Relaxed structures from a DFT study of Ti on Si's site at the Lomer edge dislocation in Si (Fd-3m)

They can include metastable forms and reference structures, such as a clean host or a free molecule. Learned potentials proposed many of the starting structures, and made any amorphous part.

The defect in the dipole's cell (Si559Ti, charge +2), relaxed in r2SCAN:
560
Lattice="19.118 -19.3038 -1.9265 19.1181 19.3038 1.9234 0 0 15.3992" pbc="T T T"
Si 19.208 -17.249 -0.001
Si 21.22 -15.865 -0.002
Si 17.402 -15.834 0.002
Si 15.896 -11.683 -0.003
Si 19.631 -11.738 -0.002
Si 23.467 -11.735 -0.002
Si 12.127 -11.56 -0.002
Si 25.445 -10.374 0
Si 10.197 -10.292 0
Si 14.053 -10.294 -0.001
Si 17.783 -10.319 -0.003
Si 21.551 -10.344 -0.002
Si 8.271 -6.472 0
Si 12.11 -6.472 -0.001
Si 15.818 -6.308 -0.002
Si 19.522 -6.193 -0.002
Si 23.389 -6.168 -0.002
Si 27.322 -6.068 0.003
Si 31.308 -6.07 0.004
Si 10.192 -5.234 0
Si 6.49 -5.019 0.001
Si 13.894 -5.018 -0.001
Si 17.574 -4.81 -0.002
Si 21.387 -4.804 -0.002
Si 25.275 -4.737 -0.006
Si 29.316 -4.681 0.011
Si 33.355 -4.739 -0.006
Si 9 -1.241 0
Si 11.379 -1.241 0.001
Si 5.417 -0.761 0
Si 14.964 -0.761 -0.001
Si 1.554 -0.706 0
Si 18.832 -0.706 0
Si 22.703 -0.663 0
Si 35.926 -0.664 -0.002
Si 26.6 -0.512 0.004
Si 32.033 -0.512 0.003
Si 18.851 -18.593 1.922
Si 17.589 -14.483 1.926
Si 21.398 -14.496 1.923
Si 19.536 -13.104 1.924
Si 23.396 -13.135 1.924
Si 15.827 -12.997 1.922
Si 10.192 -9.013 1.924
Si 14.048 -9.011 1.923
Si 17.78 -8.983 1.922
Si 21.549 -8.954 1.923
Si 25.44 -8.944 1.927
Si 29.314 -8.929 1.921
Si 8.262 -7.745 1.925
Si 12.127 -7.745 1.925
Si 15.894 -7.62 1.924
Si 19.625 -7.56 1.923
Si 23.466 -7.57 1.924
Si 27.363 -7.499 1.931
Si 10.19 -3.99 1.925
Si 6.584 -3.719 1.926
Si 13.795 -3.719 1.924
Si 17.377 -3.454 1.922
Si 21.207 -3.432 1.922
Si 25.157 -3.342 1.92
Si 33.474 -3.344 1.92
Si 29.317 -3.098 1.885
Si 8.504 -2.473 1.925
Si 11.877 -2.472 1.926
Si 4.988 -2.093 1.925
Si 15.395 -2.091 1.924
Si 19.194 -2.048 1.924
Si 23.053 -2.017 1.922
Si 35.577 -2.018 1.92
Si 27.044 -1.885 1.907
Si 31.588 -1.886 1.906
Si 7.941 1.899 1.925
Si 12.443 1.898 1.925
Si 3.945 2.024 1.925
Si 16.442 2.022 1.926
Si 20.301 2.052 1.926
Si 24.09 2.108 1.935
Si 34.543 2.111 1.932
Si 27.632 2.469 1.918
Si 31.003 2.469 1.917
Si 10.191 3.114 1.925
Si 6.046 3.346 1.924
Si 14.339 3.344 1.926
Si 18.289 3.435 1.927
Si 22.113 3.466 1.931
Si 25.711 3.716 1.923
Si 32.925 3.716 1.92
Si 29.318 3.989 1.921
Si 8.257 7.482 1.925
Si 12.132 7.481 1.925
Si 16.04 7.566 1.926
Si 19.878 7.562 1.926
Si 23.612 7.618 1.924
Si 27.38 7.743 1.923
Si 10.195 8.923 1.925
Si 14.062 8.927 1.926
Si 17.956 8.956 1.925
Si 21.725 8.982 1.925
Si 25.458 9.009 1.924
Si 23.684 12.994 1.925
Si 16.122 13.132 1.925
Si 19.984 13.107 1.925
Si 18.122 14.497 1.924
Si 21.932 14.491 1.924
Si 19.203 -17.252 3.847
Si 21.216 -15.867 3.846
Si 17.392 -15.843 3.846
Si 15.895 -11.684 3.847
Si 19.632 -11.737 3.847
Si 23.468 -11.734 3.85
Si 12.127 -11.561 3.848
Si 10.197 -10.292 3.849
Si 14.052 -10.294 3.849
Si 17.783 -10.32 3.847
Si 21.552 -10.343 3.848
Si 8.271 -6.471 3.85
Si 12.111 -6.471 3.849
Si 15.82 -6.307 3.847
Si 19.527 -6.191 3.847
Si 23.395 -6.165 3.847
Si 27.351 -6.032 3.842
Si 31.279 -6.033 3.841
Si 10.192 -5.234 3.85
Si 13.896 -5.018 3.849
Si 17.578 -4.81 3.848
Si 21.394 -4.803 3.847
Si 25.287 -4.738 3.846
Si 33.341 -4.74 3.845
Si 29.315 -4.567 3.832
Si 9 -1.24 3.849
Si 5.414 -0.762 3.85
Si 14.967 -0.761 3.849
Si 1.546 -0.708 3.849
Si 18.84 -0.707 3.849
Si 22.719 -0.668 3.848
Si 35.91 -0.668 3.846
Si 26.665 -0.548 3.844
Si 31.969 -0.549 3.843
Si 7.544 0.55 3.849
Si 12.837 0.549 3.85
Si 3.605 0.671 3.849
Si 20.66 0.709 3.85
Si 24.532 0.765 3.849
Si 34.102 0.766 3.846
Si 28.127 1.239 3.845
Si 30.508 1.238 3.845
Si 10.193 4.574 3.85
Si 6.171 4.743 3.849
Si 25.612 5.016 3.848
Si 33.018 5.017 3.845
Si 29.315 5.232 3.846
Si 23.686 6.305 3.85
Si 27.397 6.469 3.848
Si 31.237 6.47 3.847
Si 25.455 10.292 3.849
Si 23.613 11.682 3.85
Si 22.124 15.847 3.849
Si 18.3 15.869 3.848
Si 20.313 17.254 3.847
Si 25.446 -10.372 3.852
Si 6.489 -5.019 3.85
Si 11.38 -1.241 3.85
Si 16.781 0.67 3.85
Si 14.216 4.741 3.851
Si 18.108 4.805 3.852
Si 21.921 4.817 3.854
Si 8.232 6.037 3.85
Si 12.155 6.036 3.851
Si 16.109 6.166 3.852
Si 19.974 6.196 3.853
Si 17.959 10.346 3.85
Si 21.726 10.318 3.851
Si 14.07 10.357 3.854
Si 16.043 11.731 3.85
Si 19.883 11.74 3.85
Si 12.147 11.802 3.858
Si 18.851 -18.593 5.772
Si 17.588 -14.484 5.767
Si 21.397 -14.498 5.771
Si 19.535 -13.105 5.77
Si 23.395 -13.138 5.771
Si 15.826 -12.997 5.772
Si 10.192 -9.013 5.774
Si 14.049 -9.01 5.773
Si 17.782 -8.983 5.771
Si 21.552 -8.952 5.772
Si 25.45 -8.93 5.772
Si 29.314 -8.923 5.772
Si 8.262 -7.745 5.775
Si 12.127 -7.745 5.774
Si 15.895 -7.62 5.773
Si 19.627 -7.559 5.772
Si 23.469 -7.566 5.772
Si 27.379 -7.476 5.772
Si 10.19 -3.99 5.774
Si 6.584 -3.719 5.775
Si 13.796 -3.718 5.773
Si 17.379 -3.454 5.772
Si 21.211 -3.433 5.772
Si 25.164 -3.342 5.772
Si 33.467 -3.344 5.772
Si 29.317 -3.107 5.772
Si 8.503 -2.473 5.774
Si 11.877 -2.473 5.775
Si 4.987 -2.093 5.774
Si 15.396 -2.091 5.774
Si 19.197 -2.049 5.774
Si 23.058 -2.019 5.773
Si 35.571 -2.021 5.771
Si 27.06 -1.894 5.772
Si 31.573 -1.895 5.771
Si 7.94 1.898 5.774
Si 12.443 1.898 5.774
Si 3.942 2.023 5.774
Si 16.444 2.021 5.775
Si 20.306 2.05 5.774
Si 24.106 2.094 5.774
Si 34.526 2.096 5.77
Si 27.63 2.469 5.772
Si 31.004 2.47 5.771
Si 10.191 3.113 5.774
Si 6.045 3.346 5.774
Si 14.34 3.343 5.775
Si 18.293 3.433 5.775
Si 22.123 3.457 5.775
Si 25.711 3.717 5.773
Si 32.924 3.717 5.77
Si 29.318 3.987 5.772
Si 8.258 7.485 5.775
Si 12.131 7.484 5.775
Si 16.04 7.566 5.778
Si 19.876 7.564 5.775
Si 23.613 7.618 5.774
Si 27.381 7.743 5.772
Si 10.194 8.928 5.775
Si 14.062 8.929 5.779
Si 17.955 8.957 5.775
Si 21.726 8.981 5.775
Si 25.459 9.009 5.774
Si 23.681 12.995 5.774
Si 16.115 13.136 5.773
Si 19.979 13.109 5.774
Si 18.114 14.498 5.773
Si 21.928 14.491 5.774
Si 19.208 -17.25 7.695
Si 21.219 -15.866 7.696
Si 17.402 -15.834 7.691
Si 15.895 -11.684 7.696
Si 19.63 -11.739 7.695
Si 23.467 -11.735 7.694
Si 12.127 -11.56 7.697
Si 25.446 -10.373 7.692
Si 10.197 -10.293 7.699
Si 14.053 -10.295 7.698
Si 17.783 -10.32 7.696
Si 21.551 -10.345 7.695
Si 8.271 -6.471 7.699
Si 12.111 -6.471 7.699
Si 15.82 -6.307 7.697
Si 19.527 -6.191 7.696
Si 23.395 -6.165 7.697
Si 27.351 -6.032 7.703
Si 31.279 -6.033 7.703
Si 10.192 -5.234 7.7
Si 6.489 -5.019 7.7
Si 13.896 -5.018 7.698
Si 17.578 -4.81 7.698
Si 21.394 -4.803 7.697
Si 25.288 -4.738 7.699
Si 33.341 -4.74 7.698
Si 29.315 -4.567 7.713
Si 9 -1.24 7.699
Si 11.38 -1.241 7.7
Si 5.413 -0.762 7.699
Si 14.967 -0.761 7.698
Si 1.546 -0.708 7.698
Si 18.84 -0.707 7.698
Si 22.719 -0.668 7.697
Si 35.91 -0.669 7.695
Si 26.665 -0.548 7.701
Si 31.969 -0.549 7.699
Si 7.544 0.55 7.699
Si 12.837 0.549 7.699
Si 3.605 0.671 7.698
Si 16.781 0.67 7.7
Si 20.66 0.709 7.699
Si 24.532 0.765 7.699
Si 34.102 0.766 7.695
Si 28.127 1.239 7.698
Si 30.508 1.238 7.698
Si 10.193 4.574 7.699
Si 6.171 4.743 7.698
Si 14.216 4.741 7.699
Si 18.11 4.803 7.699
Si 21.921 4.817 7.695
Si 25.612 5.015 7.699
Si 33.018 5.017 7.696
Si 29.315 5.231 7.697
Si 8.232 6.037 7.698
Si 12.154 6.036 7.699
Si 16.112 6.162 7.699
Si 19.974 6.195 7.698
Si 23.686 6.305 7.699
Si 27.397 6.469 7.697
Si 31.237 6.469 7.696
Si 17.956 10.348 7.699
Si 21.724 10.319 7.699
Si 25.455 10.293 7.698
Si 14.059 10.372 7.699
Si 16.039 11.735 7.699
Si 19.88 11.741 7.699
Si 23.612 11.682 7.699
Si 12.13 11.827 7.699
Si 22.122 15.847 7.699
Si 18.296 15.868 7.698
Si 20.309 17.254 7.697
Si 18.861 -18.59 9.621
Si 17.588 -14.484 9.62
Si 21.399 -14.496 9.62
Si 19.535 -13.105 9.621
Si 23.396 -13.135 9.62
Si 15.828 -12.996 9.621
Si 10.192 -9.014 9.623
Si 14.048 -9.011 9.622
Si 17.781 -8.984 9.62
Si 21.548 -8.955 9.62
Si 25.44 -8.945 9.617
Si 29.314 -8.929 9.623
Si 8.262 -7.745 9.624
Si 12.127 -7.745 9.624
Si 15.894 -7.62 9.622
Si 19.625 -7.56 9.621
Si 23.466 -7.57 9.62
Si 27.363 -7.5 9.614
Si 10.19 -3.99 9.624
Si 6.584 -3.719 9.625
Si 13.795 -3.719 9.623
Si 17.377 -3.454 9.621
Si 21.207 -3.433 9.622
Si 25.157 -3.342 9.624
Si 33.474 -3.344 9.624
Si 8.504 -2.473 9.624
Si 11.877 -2.473 9.624
Si 4.988 -2.093 9.624
Si 15.395 -2.091 9.624
Si 19.194 -2.048 9.624
Si 23.053 -2.018 9.624
Si 35.577 -2.018 9.622
Si 27.044 -1.885 9.638
Si 31.589 -1.886 9.637
Si 7.941 1.898 9.623
Si 12.443 1.898 9.624
Si 3.945 2.023 9.623
Si 16.442 2.022 9.623
Si 20.301 2.052 9.622
Si 24.09 2.108 9.611
Si 34.543 2.11 9.609
Si 27.631 2.469 9.626
Si 31.003 2.469 9.626
Si 10.191 3.114 9.623
Si 6.046 3.346 9.623
Si 14.339 3.344 9.624
Si 18.29 3.434 9.625
Si 22.113 3.466 9.619
Si 25.711 3.715 9.624
Si 32.925 3.716 9.621
Si 29.318 3.988 9.623
Si 8.258 7.485 9.623
Si 12.131 7.484 9.623
Si 16.04 7.566 9.621
Si 19.878 7.562 9.623
Si 23.612 7.618 9.623
Si 27.38 7.743 9.621
Si 10.194 8.928 9.623
Si 14.061 8.929 9.618
Si 17.956 8.955 9.623
Si 21.725 8.981 9.624
Si 25.458 9.009 9.623
Si 23.682 12.995 9.624
Si 16.115 13.136 9.624
Si 19.979 13.109 9.624
Si 18.114 14.498 9.624
Si 21.928 14.491 9.623
Si 29.317 -3.098 9.659
Si 19.209 -17.248 11.547
Si 21.22 -15.865 11.546
Si 17.4 -15.836 11.546
Si 15.896 -11.683 11.546
Si 19.631 -11.739 11.546
Si 23.467 -11.735 11.546
Si 12.128 -11.56 11.547
Si 25.445 -10.374 11.545
Si 10.197 -10.293 11.549
Si 14.053 -10.294 11.548
Si 17.783 -10.319 11.546
Si 21.551 -10.344 11.546
Si 8.271 -6.472 11.549
Si 12.11 -6.472 11.548
Si 15.818 -6.308 11.546
Si 19.522 -6.193 11.545
Si 23.389 -6.169 11.545
Si 27.322 -6.068 11.541
Si 31.308 -6.07 11.541
Si 10.192 -5.234 11.549
Si 6.49 -5.019 11.55
Si 13.894 -5.018 11.548
Si 17.574 -4.81 11.547
Si 21.387 -4.804 11.547
Si 29.316 -4.681 11.533
Si 9 -1.241 11.548
Si 11.379 -1.241 11.549
Si 5.417 -0.762 11.548
Si 14.964 -0.761 11.547
Si 1.554 -0.707 11.547
Si 18.832 -0.706 11.547
Si 22.703 -0.664 11.546
Si 35.926 -0.664 11.544
Si 26.6 -0.512 11.541
Si 32.033 -0.512 11.539
Si 12.836 0.55 11.549
Si 7.546 0.551 11.548
Si 3.61 0.672 11.548
Si 16.777 0.671 11.549
Si 20.651 0.711 11.549
Si 24.499 0.791 11.535
Si 34.135 0.792 11.532
Si 10.193 4.574 11.548
Si 6.171 4.743 11.547
Si 14.215 4.741 11.549
Si 18.108 4.805 11.549
Si 21.921 4.816 11.548
Si 25.61 5.017 11.548
Si 33.02 5.018 11.545
Si 29.315 5.234 11.546
Si 8.232 6.037 11.547
Si 12.154 6.036 11.548
Si 16.109 6.166 11.548
Si 19.974 6.195 11.549
Si 23.685 6.306 11.549
Si 27.396 6.47 11.547
Si 31.238 6.47 11.546
Si 17.96 10.345 11.548
Si 21.726 10.318 11.549
Si 25.455 10.292 11.547
Si 14.07 10.357 11.543
Si 16.043 11.731 11.547
Si 19.882 11.74 11.548
Si 23.613 11.682 11.548
Si 12.147 11.802 11.54
Si 22.124 15.847 11.548
Si 18.3 15.869 11.548
Si 20.313 17.254 11.547
Si 25.274 -4.737 11.551
Si 33.355 -4.739 11.55
Si 28.122 1.231 11.551
Si 30.512 1.23 11.551
Si 18.861 -18.59 13.472
Si 17.588 -14.484 13.472
Si 21.399 -14.496 13.471
Si 19.535 -13.105 13.472
Si 23.396 -13.135 13.472
Si 15.828 -12.996 13.471
Si 10.192 -9.014 13.473
Si 14.048 -9.011 13.472
Si 17.781 -8.983 13.471
Si 21.549 -8.954 13.471
Si 25.441 -8.944 13.472
Si 29.314 -8.935 13.472
Si 8.262 -7.745 13.474
Si 12.127 -7.745 13.474
Si 15.894 -7.62 13.473
Si 19.625 -7.56 13.472
Si 23.466 -7.569 13.472
Si 27.368 -7.503 13.472
Si 10.19 -3.991 13.474
Si 6.588 -3.72 13.475
Si 13.792 -3.72 13.473
Si 17.365 -3.456 13.471
Si 21.177 -3.436 13.471
Si 25.088 -3.336 13.472
Si 33.543 -3.338 13.471
Ti 29.319 -3.01 13.472
Si 8.506 -2.473 13.474
Si 11.876 -2.472 13.475
Si 4.996 -2.092 13.474
Si 15.388 -2.09 13.474
Si 19.177 -2.047 13.474
Si 23.01 -2.02 13.473
Si 35.62 -2.021 13.471
Si 26.915 -1.839 13.472
Si 31.72 -1.84 13.471
Si 7.941 1.899 13.473
Si 12.442 1.898 13.474
Si 3.945 2.024 13.473
Si 16.441 2.022 13.474
Si 20.3 2.053 13.473
Si 24.092 2.107 13.473
Si 34.54 2.109 13.47
Si 27.632 2.473 13.471
Si 31.002 2.473 13.471
Si 10.191 3.114 13.473
Si 6.046 3.347 13.473
Si 14.339 3.344 13.474
Si 18.288 3.436 13.475
Si 22.114 3.465 13.475
Si 25.71 3.717 13.473
Si 32.925 3.718 13.47
Si 29.317 3.992 13.471
Si 8.257 7.482 13.473
Si 12.132 7.481 13.473
Si 16.04 7.566 13.473
Si 19.878 7.561 13.474
Si 23.612 7.618 13.473
Si 27.38 7.743 13.472
Si 10.194 8.923 13.472
Si 14.062 8.927 13.472
Si 17.956 8.955 13.474
Si 21.725 8.982 13.474
Si 25.458 9.009 13.473
Si 23.684 12.994 13.473
Si 16.122 13.132 13.472
Si 19.984 13.107 13.472
Si 18.122 14.497 13.473
Si 21.932 14.491 13.473
Si 7.546 0.551 15.399
Si 12.836 0.55 15.4
Si 3.61 0.673 15.399
Si 16.777 0.671 15.4
Si 20.65 0.713 15.4
Si 24.5 0.79 15.412
Si 34.135 0.792 15.408
Si 28.122 1.231 15.392
Si 30.512 1.23 15.391
Si 10.193 4.574 15.399
Si 6.171 4.743 15.398
Si 14.216 4.74 15.4
Si 18.108 4.805 15.4
Si 21.921 4.816 15.401
Si 25.61 5.017 15.398
Si 33.02 5.018 15.395
Si 29.315 5.234 15.397
Si 8.232 6.037 15.398
Si 12.155 6.035 15.399
Si 16.11 6.165 15.4
Si 19.974 6.195 15.4
Si 23.685 6.306 15.399
Si 27.396 6.47 15.398
Si 31.238 6.47 15.396
Si 17.959 10.346 15.399
Si 21.725 10.318 15.399
Si 25.455 10.292 15.398
Si 14.068 10.357 15.399
Si 16.042 11.732 15.398
Si 19.882 11.741 15.399
Si 23.613 11.682 15.399
Si 12.141 11.8 15.398
Si 22.136 15.845 15.398
Si 18.331 15.865 15.398
Si 20.33 17.255 15.397
